Relaxed structures: In0.75Ga0.25As/AlAs0.125Sb0.875 on InAs(110)

Each layer is strained to the substrate's lattice, and an alloy is one quasirandom cell.

A superlattice of the two layers (Al32As36Ga8In24Sb28), relaxed in r2SCAN:
128
Lattice="8.6069 0 0 0 12.172 0 0 0 34.0177" pbc="T T T"
As 2.153 4.46 0.938
As 6.444 4.452 1.022
As 2.151 10.53 1.046
As 6.448 10.528 0.97
In 0.002 12.077 1.015
In 4.298 5.987 1.059
In 8.604 5.976 1.116
In 4.295 12.083 1.098
In 2.167 2.961 3.127
In 6.431 9.01 3.145
As 8.605 1.45 3.156
In 6.432 2.969 3.211
In 2.17 8.994 3.21
As 4.294 1.371 3.306
As 4.304 7.44 3.25
As 8.6 7.482 3.282
As 2.151 4.653 5.19
As 6.357 10.655 5.208
As 6.456 4.693 5.25
Ga 0.022 6.045 5.281
Ga 4.283 6.033 5.273
As 2.252 10.57 5.338
In 0.021 12.045 5.261
Ga 4.289 12.054 5.289
In 2.171 2.969 7.24
As 0.104 7.56 7.249
As 4.305 1.382 7.25
As 0.002 1.466 7.337
In 6.438 2.972 7.266
As 4.21 7.53 7.259
Ga 2.178 9.014 7.281
In 6.443 9.003 7.26
As 2.155 10.438 9.329
As 2.163 4.447 9.414
As 6.45 4.483 9.412
In 0.023 6.001 9.418
In 4.288 5.994 9.425
As 6.462 10.518 9.417
In 0.022 12.044 9.442
In 4.289 12.034 9.429
As 0.01 1.433 11.59
As 4.293 1.357 11.639
In 2.169 2.96 11.582
In 6.44 2.967 11.573
As 4.305 7.443 11.632
As 0.004 7.47 11.629
In 2.171 8.996 11.551
In 6.441 8.999 11.567
As 2.158 4.656 13.621
As 6.458 4.686 13.61
Ga 0.023 6.035 13.638
As 6.357 10.653 13.611
Ga 4.294 12.053 13.643
Ga 4.29 6.034 13.661
As 2.256 10.571 13.675
In 0.019 12.037 13.713
As 4.309 1.388 15.609
In 6.439 2.983 15.628
As 0.1 7.575 15.602
Ga 2.175 9.026 15.617
In 2.172 2.972 15.664
As 4.215 7.531 15.668
In 6.446 9.033 15.679
As 8.605 1.475 15.799
Al 4.284 0.083 17.697
Al 0.03 6.219 17.667
Al 4.279 6.179 17.739
Sb 2.133 10.688 17.735
Sb 6.474 4.679 17.846
Al 0.032 0.184 17.888
Sb 2.136 4.635 17.918
Sb 6.482 10.773 17.902
Sb 4.281 1.633 19.89
Sb 0.02 7.651 19.918
Sb 4.282 7.66 19.945
Al 2.15 9.221 19.942
As 0.033 1.634 19.961
Al 6.566 3.047 19.957
Al 6.457 9.18 20.021
Al 2.054 3.13 20.11
Al 8.605 0.188 21.999
Al 4.306 0.1 22.06
As 2.132 4.614 22.126
Sb 6.465 4.616 22.099
Al 0.101 6.072 22.073
Al 4.192 6.053 22.071
Sb 2.129 10.773 22.085
Sb 6.479 10.769 22.127
Sb 0.018 1.627 24.249
Sb 4.278 1.631 24.231
Al 2.141 3.216 24.189
Sb 0.014 7.659 24.22
Sb 4.284 7.662 24.227
Al 6.456 3.13 24.283
Al 2.134 9.242 24.266
Al 6.468 9.215 24.277
Al 4.286 0.111 26.421
Al 0.004 6.176 26.416
Al 4.294 6.151 26.427
Al 0.015 0.199 26.521
Sb 2.134 4.616 26.461
Sb 6.468 4.622 26.47
Sb 2.127 10.757 26.459
Sb 6.475 10.76 26.469
As 0.022 1.645 28.572
Sb 4.286 1.638 28.598
Al 6.56 3.046 28.621
Sb 0.013 7.66 28.609
Sb 4.282 7.659 28.598
Al 2.148 9.22 28.623
Al 6.45 9.192 28.632
Al 2.053 3.128 28.695
Al 8.606 0.189 30.588
Al 4.301 0.09 30.743
As 2.126 4.606 30.737
Al 4.187 6.042 30.706
Al 0.102 6.075 30.746
Sb 6.465 4.617 30.772
Sb 2.121 10.764 30.783
Sb 6.481 10.766 30.762
Sb 0.016 1.64 32.808
Al 2.143 3.226 32.833
Sb 4.28 7.671 32.827
Sb 4.278 1.642 32.89
Sb 0.017 7.658 32.885
Al 6.462 9.2 32.923
Al 6.455 3.138 32.982
Al 2.139 9.236 32.984
